Relaxed crystal structures

SrBeSbH (P3m1), relaxed in r2SCAN:
{"group": "P3m1", "cell": {"a": 4.239, "c": 4.93}, "sites": [["Sr", "1a", 0, 0, 0], ["Be", "1b", "1/3", "2/3", 0.398], ["Sb", "1c", "2/3", "1/3", 0.5237], ["H", "1b", "1/3", "2/3", 0.1027]]}

SrZnAsH (P3m1), relaxed in r2SCAN:
{"group": "P3m1", "cell": {"a": 4.21, "c": 4.835}, "sites": [["Sr", "1a", 0, 0, 0], ["Zn", "1b", "1/3", "2/3", 0.4469], ["As", "1c", "2/3", "1/3", 0.5597], ["H", "1b", "1/3", "2/3", 0.0929]]}

SrZnBiH (P63mc), relaxed in r2SCAN:
{"group": "P6_3mc", "cell": {"a": 4.513, "c": 10.407}, "sites": [["Sr", "2b", "1/3", "2/3", 0], ["Zn", "2b", "1/3", "2/3", 0.6837], ["Bi", "2a", 0, 0, 0.2667], ["H", "2b", "1/3", "2/3", 0.5225]]}

SrHgSbH (P3m1), relaxed in r2SCAN:
{"group": "P3m1", "cell": {"a": 4.643, "c": 5.147}, "sites": [["Sr", "1a", 0, 0, 0], ["Hg", "1b", "1/3", "2/3", 0.4079], ["Sb", "1c", "2/3", "1/3", 0.5779], ["H", "1b", "1/3", "2/3", 0.0458]]}

SrCdSbH (P63mc), relaxed in r2SCAN:
{"group": "P6_3mc", "cell": {"a": 4.617, "c": 10.711}, "sites": [["Sr", "2b", "1/3", "2/3", 0], ["Cd", "2b", "1/3", "2/3", 0.6936], ["Sb", "2a", 0, 0, 0.2799], ["H", "2b", "1/3", "2/3", 0.5189]]}
